Relaxed structures from a DFT study of these cases:
- the N-O pair (N off-centre on a vacant Ni site and O off-centre on a vacant Ni site) in NiAl (Pm-3m); CsCl type structure, 108-site supercell
- N off-centre on a vacant Ni site in NiAl (Pm-3m); CsCl type structure, 108-site supercell
- O off-centre on a vacant Ni site in NiAl (Pm-3m); CsCl type structure, 108-site supercell

They can include metastable forms, forms that only their symmetry keeps from distorting, and reference structures, such as a clean host or a free molecule. Many lattices were held, and may come from another functional. Learned potentials proposed many of the starting structures, and made any amorphous part.

A supercell with interstitial O (54 Al, 54 Ni and 1 O atoms), relaxed in r2SCAN:
109
Lattice="8.5863 0 8.5863 0 8.5863 8.5863 -8.5863 0 8.5863" pbc="T T T"
Ni 2.84 0 2.843
Ni -2.862 0 2.905
Ni 0.022 0 2.881
Al -1.425 1.437 4.309
Al 1.432 1.436 4.296
Ni -2.862 0 5.69
Ni 0.016 0 5.731
Ni 2.854 0 5.729
Ni 0.002 2.864 5.73
Ni 2.869 2.855 5.731
O 5.724 0 7.155
Al -4.286 1.424 7.155
Al -1.439 1.424 7.155
Al 1.427 1.432 7.155
Al 4.3 1.424 7.155
Al -1.43 4.289 7.155
Al 1.431 4.293 7.155
Ni -8.578 0 8.582
Ni -5.74 0 8.579
Ni -2.862 0 8.621
Ni 0.016 0 8.579
Ni 2.854 0 8.582
Ni -2.862 2.878 8.579
Ni 0.002 2.864 8.58
Ni 2.869 2.855 8.58
Ni -2.862 5.716 8.582
Ni -0.007 5.731 8.58
Ni 2.86 5.722 8.58
Ni 5.724 0 9.033
Al -7.156 1.436 10.015
Al -4.299 1.437 10.001
Al -1.425 1.437 10.001
Al 1.432 1.436 10.015
Al -4.298 4.294 10.015
Al -1.426 4.294 10.015
Al 1.431 4.293 10.003
Al 4.288 4.292 10.015
Al 1.43 7.15 10.015
Al 4.249 1.475 10.077
Al 7.199 1.475 10.077
Al -1.387 7.111 10.077
Ni -2.862 0 11.406
Ni 0.022 0 11.429
Ni -5.74 2.878 11.428
Ni -2.862 2.884 11.429
Ni 0.016 2.878 11.428
Ni 2.846 5.709 11.428
Ni 5.724 5.702 11.429
Ni 2.84 0 11.467
Ni -8.571 2.878 11.469
Ni 2.846 2.878 11.469
Ni 5.724 2.884 11.467
Ni -5.74 5.709 11.469
Ni -2.862 5.702 11.467
Ni 0.016 5.709 11.469
Al -4.337 1.475 12.82
Al -1.387 1.475 12.82
Al 4.249 7.111 12.82
Al 1.43 1.436 12.882
Al 4.287 1.437 12.896
Al -7.155 4.293 12.894
Al -4.298 4.292 12.882
Al -1.426 4.292 12.882
Al 1.431 4.293 12.894
Al 4.288 4.294 12.882
Al 7.16 4.294 12.882
Al -4.299 7.149 12.896
Al -1.425 7.149 12.896
Al 1.432 7.15 12.882
Ni -2.862 0 13.864
Ni 0.008 0 14.315
Ni 2.846 0 14.318
Ni -2.862 2.87 14.315
Ni -0.007 2.855 14.317
Ni 2.86 2.864 14.317
Ni 5.724 2.878 14.318
Ni -5.726 5.722 14.317
Ni -2.862 5.708 14.318
Ni 0.002 5.722 14.317
Ni 2.869 5.731 14.317
Ni 5.724 5.716 14.315
Ni 8.579 5.731 14.317
Al -1.438 1.424 15.742
Al 1.435 1.432 15.742
Al -4.294 4.297 15.742
Al -1.43 4.297 15.742
Al 1.431 4.293 15.742
Al 4.292 4.289 15.742
Al -7.151 7.154 15.742
Al -4.286 7.163 15.742
Al -1.439 7.163 15.742
Al 1.427 7.154 15.742
Al 4.3 7.163 15.742
Al 7.148 7.163 15.742
Ni -2.862 2.87 17.168
Ni -0.007 2.855 17.166
Ni 2.86 2.864 17.167
Ni -2.862 5.708 17.165
Ni 0.002 5.722 17.167
Ni 2.869 5.731 17.166
Al -1.426 4.292 18.601
Al 1.431 4.293 18.59
Al -4.299 7.149 18.588
Al -1.425 7.149 18.588
Al 1.432 7.15 18.601
Al 4.249 7.111 18.663
Ni 0.016 5.709 20.014
Al -1.387 7.111 21.406
Al 1.43 7.15 21.468

A supercell with N in place of Ni and O in place of Ni (54 Al, 1 N, 52 Ni and 1 O atoms), relaxed in r2SCAN:
108
Lattice="8.5863 0 8.5863 0 8.5863 8.5863 -8.5863 0 8.5863" pbc="T T T"
Al -1.42 1.435 4.275
Al 1.43 1.432 4.292
Ni -2.764 0.032 5.724
Ni -0.01 0.001 5.724
Ni 2.862 0.022 5.724
Ni -2.802 2.855 5.724
Ni -0.037 2.857 5.724
Al -4.366 1.466 7.082
Al -1.42 1.435 7.174
Al 1.43 1.432 7.156
Al 4.294 1.432 7.156
Al 1.4 4.25 7.186
Al -1.433 4.302 7.169
Ni -2.929 0.007 8.52
Ni 2.862 0.001 8.597
Ni -5.724 2.855 8.646
Ni -2.887 2.864 8.562
Ni -0.015 2.851 8.601
Ni 2.862 2.857 8.623
Ni 5.739 2.851 8.601
Ni 0.03 5.745 8.556
Ni 2.862 5.725 8.604
Ni -5.724 0.032 8.685
Al -7.174 1.435 10.029
Al -4.275 1.435 10.029
Al -1.431 1.419 10.017
Al 1.413 1.435 10.006
Al 4.311 1.435 10.006
Al 7.155 1.419 10.017
Al -4.279 4.302 10.015
Al -1.431 4.305 10.017
Al 1.417 4.302 10.019
Al 4.307 4.302 10.019
Al 1.433 7.15 10.024
Al -1.431 7.166 10.017
Ni -5.724 0.001 11.438
Ni 2.862 0.032 11.35
Ni -5.724 2.857 11.411
Ni -2.847 2.851 11.433
Ni 2.862 2.855 11.389
Ni 8.571 2.851 11.433
Ni -0.002 8.583 11.446
Ni 0.067 0.007 11.515
Ni 5.658 0.007 11.515
Ni 0.024 2.864 11.473
Ni 5.7 2.864 11.473
Ni -2.892 5.745 11.478
Ni 0.005 5.736 11.453
Ni 2.862 5.708 11.466
Ni 5.719 5.736 11.453
Al -7.186 4.25 12.849
Al -4.262 4.25 12.849
Al -4.292 1.432 12.878
Al -1.443 1.435 12.861
Al -1.429 4.302 12.866
Al 1.455 4.272 12.903
Al 4.269 4.272 12.903
Al 7.153 4.302 12.866
Al -1.424 7.15 12.882
Al -4.354 7.197 12.941
Al 1.433 7.163 12.882
Al 4.291 7.163 12.882
Al 1.504 1.466 12.953
Al 4.22 1.466 12.953
Ni -2.852 0.001 14.311
Ni -0.098 0.032 14.311
O 2.862 1.446 14.311
Ni -5.724 2.868 14.311
Ni -2.825 2.857 14.311
Ni -0.06 2.855 14.311
Ni -5.724 5.407 14.311
Ni -2.845 5.725 14.311
Ni 0.018 5.708 14.311
Ni 2.862 5.734 14.311
Ni 5.706 5.708 14.311
Ni 8.569 5.725 14.311
N -5.724 7.31 14.311
Al 1.504 1.466 15.669
Al 1.455 4.272 15.718
Al 4.269 4.272 15.718
Al -1.424 7.15 15.74
Al 7.149 7.15 15.74
Al -7.094 7.197 15.681
Al -4.354 7.197 15.681
Al 1.433 7.163 15.74
Al 4.291 7.163 15.74
Al -1.443 1.435 15.76
Al -4.262 4.25 15.772
Al -1.429 4.302 15.755
Ni 0.067 0.007 17.106
Ni 0.024 2.864 17.148
Ni -2.892 5.745 17.143
Ni 0.005 5.736 17.168
Ni 2.862 5.708 17.155
Ni 5.719 5.736 17.168
Ni -0.002 8.583 17.175
Ni 5.727 8.583 17.175
Al -1.431 4.305 18.604
Al 1.417 4.302 18.602
Al -4.295 7.15 18.611
Al 1.433 7.15 18.597
Al 4.291 7.15 18.597
Al -1.431 7.166 18.604
Ni 2.862 5.725 20.017
Ni -2.86 8.583 20.032
Ni 0.03 5.745 20.065
Al -1.438 7.15 21.468
Al 1.492 7.197 21.527

A supercell with N in place of Ni and O in place of Ni (54 Al, 1 N, 52 Ni and 1 O atoms), relaxed in r2SCAN:
108
Lattice="8.5863 0 8.5863 0 8.5863 8.5863 -8.5863 0 8.5863" pbc="T T T"
Al -1.447 1.411 4.302
Al 1.425 1.426 4.282
Ni 0.001 0.004 5.724
Ni 2.846 0.041 5.724
O -3.928 0.175 5.724
Ni -0.05 2.831 5.724
Ni 2.854 2.84 5.724
Al -4.276 1.416 7.095
Al -1.447 1.411 7.146
Al 1.425 1.426 7.166
Al 4.3 1.422 7.156
Al 1.392 4.234 7.191
Al -1.423 4.306 7.184
Ni 2.857 0.007 8.605
Ni -5.717 2.84 8.565
Ni -2.859 2.829 8.554
Ni -0.01 2.845 8.607
Ni 5.737 2.846 8.601
Ni 2.864 2.851 8.616
Ni 0.038 5.748 8.557
Ni 2.865 5.716 8.609
Ni -5.694 0.019 8.66
Ni -2.866 0.003 8.669
Al -7.169 1.43 10.015
Al -4.282 1.442 10.032
Al -1.414 1.427 10.035
Al 1.417 1.43 10.02
Al 4.305 1.442 10.003
Al 7.172 1.427 9.999
Al -4.277 4.293 10.01
Al -1.44 4.313 10.026
Al 1.427 4.292 10.032
Al 4.31 4.293 10.025
Al -1.42 7.145 10.006
Al 1.435 7.156 10.025
Ni -5.729 0.007 11.43
Ni 2.892 0.019 11.375
Ni 5.72 0.003 11.366
Ni -2.849 2.846 11.434
Ni 8.576 2.845 11.428
Ni -5.722 2.851 11.419
Ni 2.87 2.84 11.47
Ni 5.727 2.829 11.481
Ni -0.002 2.868 11.457
Ni -0.001 5.743 11.456
Ni 2.866 5.721 11.456
Ni -2.924 5.808 11.531
Ni -0.028 8.575 11.461
Al -7.194 4.234 12.843
Al -4.264 4.236 12.838
Al -4.286 1.422 12.879
Al -1.435 1.435 12.871
Al 1.458 1.43 12.906
Al 4.311 1.416 12.94
Al -1.427 4.297 12.866
Al 1.421 4.305 12.88
Al 4.296 4.308 12.873
Al 7.163 4.306 12.851
Al -1.462 7.182 12.911
Al 1.436 7.161 12.883
Al 4.286 7.167 12.888
Al -4.339 7.306 13.006
Ni -0.075 0.02 14.311
Ni -2.833 2.87 14.311
Ni 0.004 2.856 14.311
Ni 2.869 2.91 14.311
Ni 5.759 2.983 14.311
Ni -5.726 5.34 14.311
Ni -2.863 5.659 14.311
Ni -0.019 5.743 14.311
Ni 2.861 5.709 14.311
Ni 5.724 5.721 14.311
Ni 8.553 5.701 14.311
N -5.792 7.201 14.311
Al -4.339 7.306 15.615
Al -1.435 1.435 15.75
Al 1.458 1.43 15.715
Al 1.421 4.305 15.741
Al 4.296 4.308 15.748
Al -7.103 7.192 15.693
Al -1.462 7.182 15.71
Al 1.436 7.161 15.738
Al 4.286 7.167 15.733
Al 7.154 7.151 15.738
Al -4.264 4.236 15.783
Al -1.427 4.297 15.755
Ni -2.924 5.808 17.09
Ni -8.54 8.579 17.126
Ni -0.002 2.868 17.165
Ni -0.001 5.743 17.165
Ni 2.866 5.721 17.165
Ni 5.72 5.735 17.175
Ni -0.028 8.575 17.16
Ni 5.733 8.577 17.184
Al -1.44 4.313 18.595
Al 1.427 4.292 18.589
Al -4.302 7.148 18.619
Al -1.42 7.145 18.615
Al 4.285 7.148 18.589
Al 1.435 7.156 18.596
Ni -2.866 5.735 20.033
Ni 2.865 5.716 20.012
Ni -2.854 8.577 20.024
Ni 0.038 5.748 20.064
Ni 0.047 8.579 20.082
Al -1.432 7.151 21.469
Al 1.483 7.192 21.514
Ni -2.847 8.58 22.897

A supercell with N in place of Ni and O in place of Ni (54 Al, 1 N, 52 Ni and 1 O atoms), relaxed in r2SCAN:
108
Lattice="8.5863 0 8.5863 0 8.5863 8.5863 -8.5863 0 8.5863" pbc="T T T"
Al -1.43 1.425 4.271
Al 1.428 1.418 4.287
Ni -2.78 0.015 5.731
Ni 2.862 0.037 5.721
Ni -0.028 2.841 5.717
Ni 0.002 5.716 5.749
Al -4.285 1.462 7.121
Al -1.447 4.283 7.146
Al -1.422 1.439 7.174
Al 1.423 1.422 7.154
Al 4.301 1.422 7.154
Al 1.413 4.25 7.192
Ni 2.862 0.025 8.605
Ni 2.862 2.833 8.602
Ni -5.724 2.856 8.591
Ni -2.842 2.882 8.596
Ni -0.002 2.87 8.602
Ni 5.726 2.87 8.602
Ni -2.845 5.736 8.591
Ni -0.067 5.728 8.569
Ni -5.724 0.322 8.681
Al 1.485 7.111 9.948
Al -1.419 1.414 10.022
Al 1.414 1.432 10.017
Al 4.311 1.432 10.017
Al 7.143 1.414 10.022
Al -4.288 4.303 10.019
Al -1.437 4.307 10.037
Al 1.455 4.307 9.996
Al 4.27 4.307 9.996
Al -1.445 7.166 10.027
Al -7.208 1.472 10.056
Al -4.241 1.472 10.056
Ni 2.862 0.012 11.374
Ni -5.724 2.862 11.446
Ni -2.834 2.858 11.446
Ni 0.004 2.867 11.444
Ni 2.862 2.865 11.44
Ni 5.72 2.867 11.444
Ni 8.559 2.858 11.446
Ni 0.037 5.743 11.411
Ni 0.01 8.559 11.426
Ni -5.724 5.732 11.462
Ni 2.862 5.73 11.496
Ni -2.898 5.755 11.492
Ni -2.917 8.566 11.499
Al -7.205 4.241 12.843
Al -4.243 4.241 12.843
Al -4.29 1.418 12.873
Al -1.432 1.425 12.857
Al 1.457 1.432 12.893
Al 4.268 1.432 12.893
Al -1.416 4.303 12.871
Al 1.42 4.296 12.873
Al 4.305 4.296 12.873
Al 7.14 4.303 12.871
Al -1.424 7.144 12.878
Al 1.438 7.166 12.887
Al 4.286 7.166 12.887
Al -4.377 7.215 12.977
Ni -5.724 5.39 14.243
Ni -0.082 0.015 14.318
Ni -2.834 2.841 14.304
Ni -5.724 2.865 14.307
Ni 0.005 2.852 14.3
Ni 2.862 2.889 14.294
Ni 5.719 2.852 14.3
Ni -2.864 5.716 14.335
Ni 0 5.726 14.305
Ni 2.862 5.698 14.29
Ni 5.725 5.726 14.305
Ni -0.015 8.585 14.306
N -5.724 7.306 14.413
Al 1.423 1.462 15.707
Al -1.415 4.283 15.732
Al 1.427 4.301 15.745
Al 4.297 4.301 15.745
Al -7.111 7.154 15.727
Al -4.337 7.154 15.727
Al -1.41 7.156 15.736
Al 1.445 7.157 15.739
Al 4.279 7.157 15.739
Al 7.134 7.156 15.736
Al -1.44 1.439 15.76
Al -4.275 4.25 15.778
O -5.724 6.942 17.04
Ni -8.556 8.568 17.138
Ni -2.892 8.568 17.138
Ni -0.021 2.882 17.182
Ni -2.795 5.728 17.155
Ni -0.017 5.736 17.177
Ni 2.862 5.7 17.175
Ni -0.006 8.577 17.178
Ni 5.73 8.577 17.178
Al -4.347 7.111 18.535
Al -1.425 4.307 18.623
Al 1.425 4.303 18.605
Al 1.44 7.146 18.599
Al 4.284 7.146 18.599
Al -1.417 7.166 18.613
Ni -2.899 5.743 19.997
Ni -5.724 8.563 19.996
Ni -2.872 8.559 20.013
Ni 0.036 5.755 20.078
Ni 0.055 8.566 20.085
Al -1.438 7.144 21.464
Al 1.515 7.215 21.564
Ni -2.847 8.585 22.893

A supercell with N in place of Ni and O in place of Ni (54 Al, 1 N, 52 Ni and 1 O atoms), relaxed in r2SCAN:
108
Lattice="8.5863 0 8.5863 0 8.5863 8.5863 -8.5863 0 8.5863" pbc="T T T"
Al 1.437 1.431 4.292
Al -1.394 1.451 4.3
Ni 2.871 0.029 5.716
Ni -2.87 2.844 5.734
Ni -0.014 2.849 5.728
Al 4.295 1.431 7.15
Al -1.424 4.273 7.149
Al -4.307 1.432 7.15
Al -1.429 1.421 7.167
Al 1.436 1.407 7.151
Al 1.401 4.255 7.185
Ni -5.727 2.849 8.579
Ni -0.002 2.826 8.588
Ni 2.858 2.849 8.6
Ni -2.855 2.88 8.595
Ni -0.003 5.725 8.589
Ni 2.855 5.724 8.604
Ni -5.726 0.025 8.684
Al -7.164 1.45 10.029
Al -4.279 1.441 10.02
Al -1.427 1.407 10.013
Al 1.42 1.421 10.015
Al 7.172 1.432 10.001
Al 4.286 1.451 9.98
Al -4.272 4.299 10.019
Al -1.435 4.299 10.021
Al 1.438 4.273 10.01
Al 4.299 4.29 10.025
Al -1.421 7.13 10.008
Al 1.445 7.157 10.018
O -2.74 6.895 11.326
Ni -5.724 0.012 11.438
Ni -2.863 0.025 11.449
Ni -2.853 2.844 11.439
Ni -5.704 2.884 11.438
Ni -0.009 2.88 11.441
Ni 0.097 5.721 11.444
Ni 2.852 5.716 11.446
Ni 0.017 8.56 11.444
Ni 5.658 0.273 11.515
Ni 2.853 2.844 11.456
Ni 5.722 2.847 11.45
Ni 5.718 5.712 11.454
Al -4.226 4.33 12.812
Al -1.521 7.089 12.797
Al -4.294 1.436 12.88
Al -1.434 1.441 12.866
Al 1.436 1.432 12.894
Al 4.229 1.446 12.944
Al -7.192 4.257 12.861
Al -1.432 4.299 12.858
Al 1.434 4.287 12.887
Al 4.297 4.295 12.875
Al 7.148 4.29 12.874
Al 1.452 7.162 12.887
Al 4.292 7.156 12.881
Al -4.393 7.203 12.979
Ni -2.852 0.012 14.31
Ni -0.098 0.025 14.312
Ni 0.007 2.849 14.313
Ni -5.717 2.877 14.303
Ni -2.852 2.884 14.291
Ni 2.853 2.884 14.319
Ni -5.72 5.424 14.306
Ni -0.032 5.738 14.266
Ni 2.861 5.693 14.311
Ni 5.727 5.716 14.321
Ni 8.568 5.724 14.318
Ni -2.78 8.582 14.295
Ni -0.026 8.557 14.284
Ni -2.859 5.73 14.374
N -5.764 7.353 14.35
Al 1.445 1.435 15.728
Al -1.419 4.299 15.745
Al 1.425 4.316 15.748
Al 4.286 4.287 15.738
Al -7.116 7.198 15.703
Al -4.371 7.212 15.691
Al -1.424 7.154 15.746
Al 1.442 7.152 15.731
Al 4.286 7.162 15.721
Al 7.155 7.157 15.727
Al -1.443 1.45 15.751
Al -4.274 4.257 15.778
Ni 0.035 0.004 17.138
Ni -2.893 5.749 17.136
Ni 5.729 5.721 17.076
Ni -2.911 8.573 17.129
Ni -2.852 2.863 17.169
Ni -0.003 2.886 17.176
Ni 0 5.74 17.173
Ni 2.906 5.738 17.205
Ni -0.002 8.568 17.175
Ni 2.889 8.557 17.199
Ni 5.728 8.56 17.155
Al -1.436 4.312 18.609
Al 1.428 4.299 18.591
Al -4.289 7.149 18.618
Al -1.439 7.158 18.612
Al 1.427 7.154 18.597
Al 4.376 7.089 18.693
Ni 0.004 2.863 20.025
Ni 2.799 5.73 20.032
Ni 2.877 8.582 19.953
Ni 0.036 5.749 20.066
Ni 0.044 8.573 20.083
Al -1.445 7.149 21.462
Al 1.482 7.212 21.543
